Relaxed structures from a DFT study of an O vacancy near the interface of amorphous HfO2 on monolayer WSe2

They can include metastable forms and reference structures, such as a clean host or a free molecule. Learned potentials proposed many of the starting structures, and made any amorphous part.

A periodic cell (H16Hf100O207Se64W32, charge +2), relaxed in HSE06+D3(BJ):
419
Lattice="13.1978 11.4296 0 -13.1978 11.4296 0 0 0 20.1295" pbc="T T T"
Se -4.566 6.417 1.536
Se -6.227 14.959 1.538
Se 6.964 14.96 1.541
Se -4.556 17.844 1.536
Se -2.885 3.529 1.551
Se 0.38 3.531 1.585
Se 3.642 3.51 1.609
Se -1.254 6.398 1.567
Se 2.008 6.407 1.604
Se 5.277 6.394 1.563
Se -9.567 9.287 1.626
Se -6.213 9.28 1.575
Se -2.896 9.268 1.58
Se 0.378 9.261 1.605
Se 3.63 9.295 1.618
Se 6.996 9.282 1.566
Se 10.31 9.266 1.571
Se -11.188 12.097 1.624
Se -7.895 12.135 1.608
Se -4.543 12.11 1.555
Se -1.249 12.115 1.609
Se 2.003 12.1 1.639
Se 5.3 12.129 1.604
Se 8.655 12.111 1.551
Se 11.948 12.108 1.59
Se 3.637 14.936 1.622
Se -2.879 14.954 1.561
Se 0.38 14.958 1.606
Se -1.242 17.815 1.585
Se 2.006 17.83 1.616
Se 5.27 17.824 1.576
Se 0.386 20.68 1.604
W -1.272 2.584 3.237
W -6.221 5.448 3.174
W -2.915 5.442 3.191
W 0.359 5.439 3.237
W 3.648 5.43 3.229
W -7.885 8.325 3.207
W -4.562 8.314 3.203
W -1.272 8.291 3.238
W 5.315 8.326 3.193
W 8.642 8.315 3.198
W -6.202 11.184 3.216
W -2.914 11.166 3.238
W 6.998 11.183 3.211
W 10.286 11.165 3.23
W -7.87 14.044 3.236
W -4.555 14.022 3.191
W 5.329 14.037 3.239
W 8.642 14.022 3.186
W -6.219 16.879 3.168
W -2.913 16.869 3.199
W 3.648 16.857 3.244
W -1.268 19.721 3.238
W 2.006 2.573 3.266
W 2.018 8.307 3.264
W -12.827 11.148 3.272
W 0.369 11.148 3.288
W -9.531 11.168 3.279
W 3.668 11.167 3.281
W -1.272 14.014 3.258
W 2.006 14 3.284
W 0.364 16.863 3.26
W 2.02 19.734 3.273
Se -4.575 6.393 4.826
Se 5.331 6.407 4.806
Se 6.983 9.262 4.844
Se -6.181 14.999 4.83
Se 7.019 14.994 4.832
Se -4.577 17.826 4.823
Se 5.333 17.834 4.82
Se 0.353 3.547 4.902
Se 3.66 3.539 4.893
Se -2.935 3.552 4.86
Se -1.296 6.384 4.886
Se 2.002 6.385 4.885
Se -9.506 9.25 4.913
Se 0.362 9.231 4.923
Se 3.695 9.242 4.907
Se -6.216 9.265 4.853
Se -2.928 9.251 4.884
Se 10.272 9.254 4.88
Se -11.183 12.105 4.932
Se -7.833 12.146 4.897
Se -4.563 12.137 4.873
Se -1.288 12.113 4.921
Se 2.02 12.098 4.945
Se 5.368 12.138 4.898
Se 8.637 12.136 4.867
Se 11.914 12.117 4.904
Se -2.941 14.984 4.872
Se 0.356 14.971 4.926
Se 3.668 14.963 4.905
Se -1.297 17.818 4.896
Se 2.007 17.817 4.902
Se 0.361 20.669 4.92
H 5.856 6.644 7.029
H 2.866 5.75 7.122
H -7.342 6.666 7.052
H 2.894 17.133 7.137
H -4.669 7.064 7.335
O -7.736 14.845 7.254
O 5.497 14.838 7.291
H -4.69 18.468 7.282
H 0.382 0.345 7.528
H 0.463 11.765 7.549
O 0.987 2.108 7.744
O 3.565 6.097 7.686
O 0.219 10.844 7.726
O 3.576 17.492 7.713
O 0.163 22.277 7.696
O -2.135 2.453 7.838
O 1.023 13.477 7.796
O -2.2 13.944 7.805
O -7.024 6.32 7.895
O 6.158 6.298 7.878
O -4.752 7.734 8.023
O 8.433 7.704 7.975
Hf -7.218 13.142 8.083
Hf 6.014 13.143 8.133
O -10.35 9.357 8.191
O 2.914 9.389 8.207
O -9.151 12.373 8.265
O 4.091 12.374 8.324
O -0.043 5.115 8.415
O -5.213 12.771 8.446
O 8.025 12.762 8.51
O -0.071 16.395 8.538
O 1.082 19.06 8.543
Hf -0.442 3.249 8.554
O 1.101 7.702 8.569
Hf -0.467 14.507 8.627
Hf 5.007 4.694 8.702
Hf 5.053 16.134 8.735
O -7.147 11.135 8.948
O -1.222 20.026 8.867
O -2.471 6.386 9.05
O -1.217 8.646 8.956
O 6.084 11.125 8.98
O -2.48 17.783 9.03
O 3.186 3.784 9.124
Hf 3.047 7.526 9.107
Hf 0.719 9.662 9.148
Hf -10.778 13.306 9.063
Hf 2.463 13.301 9.124
Hf 3.027 18.931 9.112
Hf 0.674 21.049 9.08
O 3.251 15.194 9.194
Hf -3.147 8.242 9.35
O -8.164 8.517 9.341
Hf -9.103 10.468 9.274
Hf 4.133 10.467 9.335
Hf -3.253 13.448 9.321
Hf -3.139 19.647 9.277
O 5.064 8.502 9.382
Hf 9.998 13.416 9.354
Hf 6.879 7.446 9.464
Hf -6.335 7.489 9.492
Hf -0.422 18.074 9.546
Hf -0.403 6.711 9.57
O -4.415 15.157 9.602
O -3.305 11.25 9.706
O 9.924 11.167 9.726
O -7.369 14.322 9.69
O 5.892 14.34 9.726
O 8.847 15.128 9.652
O -11.072 11.385 9.787
O -5.035 9.197 9.892
O 8.156 9.161 9.856
Hf -5.372 11.226 9.885
Hf 7.867 11.189 9.902
O 2.178 11.381 9.858
O -1.325 12.753 10.141
O 0.844 2.921 10.193
O 4.07 6.006 10.209
O -6.714 16.905 10.173
O 6.53 16.937 10.183
O 4.112 17.461 10.227
O -1.805 3.651 10.265
O 0.917 14.331 10.252
O -1.891 15.012 10.35
O -1.495 1.311 10.426
Hf -3.205 5.176 10.61
O 1.634 6.218 10.624
O 2.334 9.029 10.633
Hf -3.248 16.572 10.59
O 1.678 17.645 10.618
O 2.27 20.455 10.618
O -4.392 18.407 10.692
O -4.328 7.034 10.762
O -0.128 21.966 10.887
Hf 2.394 4.346 10.984
O -0.061 10.594 10.962
Hf -5.894 14.738 11.017
Hf 7.372 14.712 11.049
Hf 2.407 15.783 11.02
O -4.844 12.869 11.088
O -10.006 13.548 11.105
O -0.02 8.049 11.21
O 8.442 12.818 11.158
O 3.256 13.485 11.183
O -0.053 19.411 11.171
O -2.665 20.311 11.192
O -2.657 9.013 11.257
O -8.902 10.755 11.344
Hf -1.96 11.141 11.259
O -1.563 6.08 11.403
O 4.353 10.759 11.439
Hf 11.18 11.028 11.383
O -1.598 17.442 11.388
O -6.784 7.844 11.593
O 6.453 7.817 11.603
O -6.121 10.492 11.701
O 7.099 10.466 11.712
Hf -0.515 2.61 11.777
Hf -11.492 10.94 11.805
Hf -0.497 14.068 11.788
Hf 5.237 6.062 11.88
Hf 1.774 10.98 11.902
Hf 5.264 17.494 11.899
Hf 8.485 8.675 12.029
O -4.297 4.355 12.135
Hf 1.778 7.73 12.131
Hf -4.716 8.775 12.102
O -4.335 15.739 12.113
Hf 1.736 19.148 12.123
O -6.915 13.344 12.329
O 6.353 13.302 12.32
O 0.908 4.151 12.385
O 3.783 4.673 12.378
O 3.896 7.78 12.442
Hf -8.818 12.696 12.411
O 0.921 15.616 12.407
O 3.804 16.101 12.409
Hf 4.451 12.708 12.505
O -6.848 15.876 12.521
O 6.383 15.865 12.499
O 3.83 19.234 12.482
O 0.747 1.189 12.602
Hf -7.906 9.369 12.605
Hf 5.382 9.36 12.6
O -1.93 12.702 12.596
Hf -1.453 19.018 12.637
Hf -1.449 7.667 12.664
O 9.422 10.579 12.739
O 0.812 12.645 12.716
O -3.842 10.642 12.94
O 11.245 12.562 12.915
Hf -5.563 11.94 13.145
Hf 7.779 11.949 13.121
O -1.492 3.76 13.196
O 1.438 9.458 13.2
O 1.335 20.897 13.171
O -10.277 11.587 13.333
O -1.367 15.105 13.337
O 0.486 6.998 13.541
O 3.036 11.566 13.467
O 0.456 18.402 13.516
O -3.423 19.453 13.511
O -3.417 8.087 13.563
O -7.616 11.282 13.617
O -1.281 20.89 13.648
O -6.048 8.943 13.725
O 7.259 8.916 13.733
O -1.18 9.445 13.791
O 5.817 11.309 13.784
O -4.583 13.644 13.804
O 8.596 13.729 13.784
Hf -5.332 15.605 13.924
Hf 7.843 15.69 13.925
O -9.538 13.886 13.971
O 3.705 13.905 14.04
Hf 0.007 5.034 14.065
O -5.207 6.245 14.138
O 5.265 6.276 14.091
Hf 0.052 16.44 14.143
O -5.188 17.609 14.114
O 5.245 17.734 14.066
Hf -2.628 2.51 14.172
O -1.76 6.204 14.155
Hf -2.612 13.79 14.204
O -1.743 17.593 14.165
Hf 4.307 4.322 14.394
Hf -11.362 12.968 14.416
Hf 1.893 12.943 14.514
Hf 4.263 15.807 14.45
O 2.728 5.556 14.6
O 4.858 8.948 14.587
O -8.401 9.014 14.638
O 2.683 17.042 14.606
Hf 10.138 9.945 14.673
O 0.498 3.009 14.774
Hf -2.883 9.949 14.794
O 0.707 14.551 14.89
Hf 6.67 7.494 15.052
Hf -6.59 7.558 15.097
O 8.645 11.451 15.071
O -2.609 11.977 15.094
O -6.947 15.254 15.069
O 6.236 15.312 15.074
O -3.595 15.661 15.141
Hf 0.257 20.965 15.058
O -3.578 4.279 15.161
Hf -3.443 6.507 15.192
Hf 0.411 9.348 15.171
O -5.578 11.474 15.152
Hf -3.425 17.902 15.158
Hf 3.462 18.763 15.235
Hf 3.545 7.248 15.26
O -12.002 11.292 15.464
O 1.2 11.255 15.517
Hf 5.372 10.652 15.639
Hf -7.607 10.778 15.578
O 1.967 20.029 15.721
O 2.245 8.659 15.787
O 11.701 10.757 15.757
O -1.926 2.278 16.038
O -2.993 8.301 16.034
O -3.056 19.82 15.951
O -0.086 5.096 16.061
O -1.716 14.037 16.104
O -1.227 10.139 16.24
O -0.082 16.623 16.192
O 2.225 2.117 16.437
O -8.053 7.123 16.403
O 5.24 7.219 16.443
O -5.224 18.323 16.446
O 4.226 3.983 16.51
O -5.274 6.927 16.467
O 2.254 13.502 16.539
O 4.208 15.402 16.546
O 0 7.795 16.612
O 6.725 9.587 16.636
O 6.137 12.368 16.599
O -6.6 9.415 16.656
O -7.179 12.589 16.721
O -9.222 11.123 16.835
O -0.411 19.742 16.786
Hf 0.196 3.174 16.855
O -3.655 10.656 16.937
O 3.889 11.08 16.88
O 8.083 14.214 16.872
O -5.108 14.295 16.907
Hf 0.225 14.634 16.925
Hf -4.998 12.208 17.027
O -3.085 5.82 17.145
O 3.01 6.545 17.071
Hf -1.808 11.99 17.052
Hf 8.277 12.153 17.104
Hf -7.033 14.837 17.079
Hf 6.184 14.862 17.062
O -2.971 17.235 17.063
O 2.897 18.073 17.059
Hf -3.154 15.117 17.235
Hf -3.185 3.712 17.261
O 9.687 10.69 17.403
Hf -11.242 11.628 17.411
Hf 11.411 11.964 17.407
Hf 1.849 11.59 17.504
O 0.079 1.209 17.695
O 0.025 12.628 17.652
Hf -0.778 6.172 17.764
Hf 1.741 7.968 17.825
Hf 1.603 19.493 17.773
Hf -2.424 20.296 17.836
Hf -2.64 9.009 17.904
O -3.276 13.07 17.906
Hf -0.895 17.44 17.94
O -1.341 4.049 18.006
O -6.75 16.595 18.021
O 6.414 16.592 18
Hf 3.171 3.182 18.055
O 9.916 13.132 18.086
Hf 3.191 14.54 18.108
Hf 4.753 6.476 18.233
O -1.341 15.48 18.211
Hf 4.643 17.942 18.216
O 1.368 3.829 18.261
Hf -5.103 6.428 18.326
O 1.349 9.895 18.282
Hf -5.045 17.881 18.331
O 1.382 21.433 18.315
O 1.401 15.219 18.381
Hf 5.058 11.91 18.459
Hf -8.168 11.991 18.477
O 8.834 8.387 18.622
Hf -6.288 9.423 18.634
Hf 7.048 9.442 18.633
O -5.935 11.469 18.625
O 5.236 13.97 18.592
O -4.442 8.414 18.689
O 11.929 10.393 18.688
O 7.259 11.503 18.706
O -8.016 14.062 18.674
O 0.79 6.583 18.835
O -1.819 7.521 18.777
O -1.756 10.677 18.796
O -10.124 12.641 18.784
O 3.102 12.567 18.84
O 0.719 18.114 18.808
H -0.3 21.664 18.776
O -4.279 4.549 18.911
O -6.827 7.476 18.928
O 6.459 7.501 18.928
O -4.202 16.026 18.912
O -1.99 18.772 18.919
O 3.511 19.536 18.914
O 3.616 8.045 18.969
O 3.596 4.986 19.147
O 3.613 16.4 19.142
H -9.223 8.935 19.181
H 4.106 8.882 19.183
O -8.059 10.134 19.206
O 5.202 10.064 19.165
H -0.88 10.555 19.179
H 2.692 5.332 19.251
H 2.697 16.694 19.289
H 8.435 15.402 19.512
H -4.699 15.462 19.512

A periodic cell (H16Hf100O207Se64W32, charge +1, net moment 1 μB), relaxed in HSE06+D3(BJ):
419
Lattice="13.1978 11.4296 0 -13.1978 11.4296 0 0 0 20.1295" pbc="T T T"
Se -4.562 6.414 1.544
Se -6.225 14.956 1.546
Se 6.969 14.955 1.547
Se -4.554 17.84 1.546
Se -2.878 3.522 1.557
Se 0.383 3.525 1.586
Se 3.647 3.507 1.609
Se -1.251 6.391 1.57
Se 2.015 6.401 1.601
Se 5.286 6.393 1.567
Se -9.563 9.285 1.63
Se -6.208 9.276 1.58
Se -2.895 9.264 1.582
Se 0.382 9.255 1.601
Se 3.641 9.294 1.616
Se 7.003 9.279 1.57
Se 10.311 9.261 1.58
Se -11.185 12.092 1.629
Se -7.892 12.129 1.615
Se -4.543 12.106 1.56
Se -1.249 12.11 1.606
Se 2.01 12.095 1.632
Se 5.308 12.123 1.61
Se 8.659 12.104 1.558
Se 11.95 12.103 1.595
Se 3.643 14.933 1.62
Se -2.88 14.952 1.565
Se 0.38 14.956 1.6
Se -1.243 17.814 1.588
Se 2.011 17.827 1.617
Se 5.275 17.819 1.58
Se 0.386 20.677 1.608
W -1.267 2.579 3.243
W -6.217 5.443 3.18
W -2.91 5.436 3.197
W 0.365 5.434 3.237
W 3.654 5.428 3.231
W -7.881 8.32 3.211
W -4.558 8.311 3.21
W -1.267 8.287 3.237
W 5.322 8.324 3.198
W 8.644 8.311 3.208
W -6.199 11.179 3.224
W -2.911 11.162 3.24
W 7.003 11.177 3.22
W 10.291 11.161 3.237
W -7.868 14.04 3.241
W -4.554 14.017 3.198
W 5.331 14.034 3.242
W 8.648 14.016 3.192
W -6.215 16.874 3.178
W -2.91 16.865 3.206
W 3.651 16.852 3.245
W -1.266 19.716 3.245
W 2.01 2.57 3.268
W 2.025 8.303 3.26
W -12.825 11.144 3.277
W 0.373 11.144 3.282
W -9.528 11.164 3.285
W 3.671 11.164 3.283
W -1.27 14.01 3.256
W 2.007 13.996 3.277
W 0.365 16.859 3.257
W 2.023 19.731 3.275
Se -4.57 6.388 4.832
Se 5.333 6.405 4.812
Se -6.181 14.992 4.84
Se 7.023 14.987 4.835
Se -4.572 17.82 4.832
Se 5.335 17.828 4.823
Se -2.93 3.548 4.866
Se 0.36 3.545 4.905
Se 3.661 3.537 4.895
Se -1.289 6.381 4.887
Se 2.008 6.384 4.884
Se -9.503 9.243 4.917
Se -2.921 9.247 4.887
Se 0.368 9.228 4.918
Se 3.696 9.239 4.907
Se 10.276 9.25 4.888
Se -6.214 9.259 4.861
Se 6.986 9.258 4.854
Se -11.181 12.104 4.937
Se -7.832 12.142 4.904
Se -4.558 12.131 4.878
Se -1.283 12.109 4.918
Se 2.019 12.097 4.941
Se 5.37 12.137 4.903
Se 8.643 12.132 4.874
Se 11.918 12.114 4.912
Se -2.936 14.978 4.875
Se 0.359 14.967 4.921
Se 3.663 14.957 4.901
Se -1.292 17.812 4.901
Se 2.007 17.811 4.899
Se 0.365 20.664 4.925
H 5.848 6.582 7.035
H -7.34 6.653 7.057
H 2.862 17.17 7.105
H 2.825 5.709 7.166
O 5.438 14.87 7.236
H -4.703 7.038 7.337
O -7.774 14.859 7.279
H -4.736 18.408 7.318
H 0.368 0.342 7.541
H 0.384 11.761 7.543
O 3.531 6.073 7.708
O 0.155 10.835 7.714
O 3.549 17.52 7.681
O 0.13 22.281 7.719
O 0.969 2.111 7.771
O -2.184 2.463 7.848
O 0.952 13.488 7.772
O -2.241 13.944 7.801
O -7.042 6.303 7.905
O 6.148 6.257 7.893
O -4.787 7.717 8.016
O 8.383 7.667 7.986
Hf -7.241 13.147 8.082
Hf 5.968 13.162 8.053
O -10.373 9.378 8.184
O 2.818 9.411 8.208
O -9.179 12.387 8.272
O 4.03 12.407 8.277
O -5.235 12.766 8.439
O 7.983 12.782 8.436
O -0.078 5.052 8.491
O -0.112 16.431 8.493
O 1.052 19.081 8.542
Hf -0.489 3.187 8.62
O 1.066 7.66 8.579
Hf -0.518 14.551 8.607
Hf 4.989 16.131 8.707
Hf 4.986 4.689 8.754
O -1.249 8.617 8.932
O -7.174 11.145 8.942
O 6.041 11.156 8.875
O -1.265 20.028 8.888
O -2.506 6.377 9.046
O -2.523 17.783 9.012
Hf 3.037 7.545 9.097
Hf 0.678 9.637 9.117
Hf -10.794 13.317 9.085
Hf 2.398 13.317 9.089
O 3.171 15.232 9.143
Hf 3.008 18.948 9.09
Hf 0.647 21.056 9.105
O 3.157 3.822 9.216
Hf -3.182 8.239 9.336
O -8.171 8.54 9.317
O 5.053 8.599 9.271
Hf -9.123 10.474 9.277
Hf 4.099 10.503 9.277
Hf -3.293 13.44 9.321
Hf 9.919 13.436 9.349
Hf -3.196 19.641 9.28
Hf -6.366 7.479 9.495
Hf 6.798 7.453 9.466
Hf -0.458 18.092 9.533
Hf -0.451 6.691 9.568
O -4.436 15.151 9.604
O 8.782 15.164 9.611
O -3.341 11.212 9.694
O 9.862 11.187 9.71
O -7.398 14.294 9.706
O 5.817 14.334 9.656
O 8.107 9.159 9.812
Hf 7.814 11.192 9.813
O -11.092 11.397 9.803
O -5.077 9.186 9.874
Hf -5.401 11.221 9.881
O 2.124 11.402 9.851
O 4.273 6.242 10.143
O 0.796 2.848 10.249
O -1.405 12.749 10.175
O 0.848 14.34 10.224
O -6.669 16.822 10.218
O 6.509 16.869 10.199
O 4.137 17.524 10.184
O -1.886 3.627 10.315
O -1.912 15.036 10.329
O 11.659 12.739 10.386
Hf -3.254 5.168 10.606
O 1.745 6.183 10.635
O 2.276 9.017 10.646
Hf -3.284 16.583 10.576
O 1.675 17.649 10.602
O 2.262 20.462 10.61
O -4.378 7.025 10.748
O -4.394 18.438 10.715
O -0.146 10.546 10.932
O -0.152 21.99 10.908
Hf -5.923 14.761 11.028
Hf 7.264 14.819 10.988
Hf 2.357 15.758 11.013
Hf 2.287 4.261 11.072
O 8.346 12.849 11.078
O -4.843 12.865 11.077
O -10.041 13.536 11.137
O 3.193 13.581 11.126
O -0.038 7.975 11.204
O -2.687 8.98 11.242
O -0.063 19.427 11.165
O -2.711 20.379 11.193
O -8.901 10.756 11.346
Hf -2.034 11.126 11.279
O -1.615 6.052 11.408
O 4.346 10.774 11.351
Hf 11.142 11.041 11.363
O -1.626 17.475 11.366
O -6.805 7.838 11.585
O 6.415 7.84 11.571
O 7.069 10.473 11.63
O -6.125 10.488 11.704
Hf -0.623 2.558 11.846
Hf -11.511 10.974 11.825
Hf -0.553 14.057 11.777
Hf 5.255 6.071 11.9
Hf 1.671 10.923 11.868
Hf 5.223 17.505 11.902
Hf 8.465 8.719 12.037
O -4.364 4.327 12.111
Hf 1.762 7.676 12.143
Hf -4.731 8.762 12.095
O -4.37 15.768 12.106
Hf 1.736 19.145 12.105
O 6.25 13.362 12.221
O 3.761 4.719 12.333
O -6.913 13.332 12.319
O 0.791 4.14 12.406
Hf -8.812 12.69 12.417
Hf 4.363 12.71 12.412
O 0.881 15.612 12.391
O 3.76 16.128 12.381
O 3.868 7.812 12.486
O 6.325 15.882 12.544
O 3.825 19.23 12.474
Hf -7.912 9.369 12.612
Hf 5.322 9.372 12.587
O -1.967 12.698 12.623
O -6.893 15.852 12.579
Hf -1.47 19.031 12.629
O 0.741 1.198 12.657
Hf -1.472 7.634 12.672
O 0.747 12.629 12.668
O -3.828 10.643 12.906
O 9.351 10.651 12.853
O 11.26 12.526 12.883
Hf 7.619 12.001 12.957
Hf -5.555 11.948 13.139
O 1.384 9.414 13.196
O 1.367 20.897 13.166
O -1.55 3.62 13.334
O -10.262 11.592 13.342
O -1.413 15.118 13.319
O 2.955 11.569 13.353
O 0.442 6.932 13.529
O 0.456 18.424 13.523
O -3.415 19.496 13.5
O -3.445 8.08 13.563
O -7.609 11.283 13.621
O 5.703 11.339 13.646
O -1.237 20.915 13.625
O -6.052 8.934 13.716
O 7.204 8.958 13.688
O -1.207 9.425 13.779
O 8.512 13.639 13.813
O -4.6 13.67 13.8
Hf -5.313 15.649 13.941
Hf 7.865 15.655 13.926
O -9.52 13.91 13.957
O 3.678 13.891 13.981
Hf -0.106 4.971 14.097
O -5.218 6.216 14.149
O -1.822 6.17 14.143
O 5.308 6.328 14.076
Hf 0.025 16.435 14.128
O -5.166 17.657 14.098
O 5.235 17.736 14.078
Hf -2.63 13.795 14.221
O -1.75 17.613 14.152
Hf 10.473 13.722 14.328
Hf 4.355 4.341 14.387
Hf 4.301 15.769 14.419
Hf 1.859 12.942 14.465
Hf -11.331 12.97 14.45
O 2.817 5.59 14.599
O -8.394 9.002 14.639
O 4.876 9.01 14.607
O 2.716 16.996 14.616
Hf 10.298 9.994 14.678
O 0.589 3.051 14.819
Hf -2.895 9.945 14.797
O 0.662 14.522 14.851
Hf -6.582 7.55 15.098
Hf 6.691 7.551 15.062
O -5.551 11.455 15.14
O -2.675 11.981 15.12
O -6.908 15.311 15.104
O 6.262 15.27 15.073
Hf 0.356 20.883 15.055
O -3.611 4.218 15.184
Hf -3.469 6.483 15.216
Hf 3.587 7.294 15.249
Hf 0.401 9.338 15.161
O -3.587 15.684 15.156
Hf -3.421 17.942 15.173
Hf 3.494 18.707 15.253
O 9.907 11.984 15.444
O -11.953 11.248 15.451
O 1.209 11.245 15.466
Hf 5.558 10.734 15.577
Hf -7.597 10.767 15.578
O 2.236 8.664 15.772
O 2.024 19.992 15.759
O 11.901 10.438 15.93
O -3.052 19.851 15.944
O -2.981 8.291 16.027
O -1.758 2.477 16.142
O -0.111 5.111 16.095
O -1.717 14.03 16.102
O -1.236 10.155 16.205
O -0.051 16.606 16.155
O -8.023 7.115 16.422
O 5.27 7.223 16.437
O -5.216 18.317 16.44
O 2.251 2.091 16.462
O 4.242 3.946 16.494
O -5.268 6.933 16.473
O 2.276 13.502 16.48
O 4.239 15.386 16.518
O -0.004 7.827 16.637
O -6.58 9.404 16.646
O 6.808 9.547 16.597
O 6.191 12.475 16.631
O -7.159 12.578 16.708
O -9.205 11.108 16.83
O 4.007 11.117 16.807
O -0.351 19.494 16.834
Hf 0.203 3.182 16.891
O -5.091 14.291 16.916
Hf 0.226 14.645 16.912
O -3.648 10.641 16.978
Hf -4.976 12.208 17.019
O 8.134 14.264 16.951
O 3.042 6.577 17.066
Hf -1.797 11.992 17.058
Hf 8.345 12.209 17.125
Hf -7.014 14.839 17.095
Hf 6.209 14.826 17.066
O -2.983 17.271 17.086
O 2.936 18.024 17.08
O -3.09 5.824 17.155
Hf -3.114 3.729 17.322
Hf 11.368 11.952 17.256
Hf -3.122 15.14 17.251
Hf -11.265 11.61 17.421
Hf 1.909 11.588 17.432
O 9.615 10.628 17.532
O 0.064 1.174 17.636
O 0.059 12.612 17.604
Hf -0.746 6.18 17.815
Hf 1.772 7.99 17.814
Hf 1.654 19.437 17.821
Hf -2.408 20.312 17.847
Hf -2.611 8.997 17.895
O -3.255 13.074 17.923
Hf -0.839 17.535 17.905
O -6.744 16.591 18.041
O 6.442 16.577 18.013
Hf 3.195 3.16 18.06
O -1.296 4.13 18.127
O 9.969 13.142 18.109
Hf 3.211 14.525 18.07
Hf 4.779 6.508 18.236
O -1.312 15.521 18.165
Hf 4.69 17.904 18.233
O 1.401 3.8 18.315
Hf -5.08 6.417 18.334
O 1.391 9.922 18.261
Hf -5.026 17.866 18.325
O 1.388 21.387 18.294
Hf 5.096 11.909 18.434
O 1.421 15.181 18.369
Hf -8.161 11.968 18.462
Hf -6.255 9.417 18.619
Hf 7.145 9.466 18.589
O -5.921 11.462 18.614
O 5.236 13.982 18.612
O 8.882 8.332 18.651
O -4.414 8.407 18.69
O 11.888 10.449 18.686
O 7.282 11.532 18.704
O -7.999 14.037 18.679
O -1.815 7.516 18.811
O -1.69 10.655 18.779
O -10.113 12.609 18.789
O 3.123 12.55 18.795
H -0.348 21.727 18.785
O 0.838 6.612 18.851
O -6.796 7.469 18.942
O 6.495 7.528 18.907
O -4.187 16.012 18.928
O 0.786 18.046 18.862
O 3.557 19.5 18.945
O -4.237 4.575 18.972
O 3.644 8.076 18.973
O -1.926 18.805 18.958
O 3.638 4.989 19.127
O 5.272 10.054 19.118
H -0.792 10.526 19.108
O 3.623 16.373 19.138
H 2.729 5.326 19.229
H -9.17 8.904 19.187
H 4.164 8.908 19.155
O -8.031 10.115 19.203
H 2.703 16.671 19.253
H -4.694 15.44 19.51
H 8.453 15.422 19.545
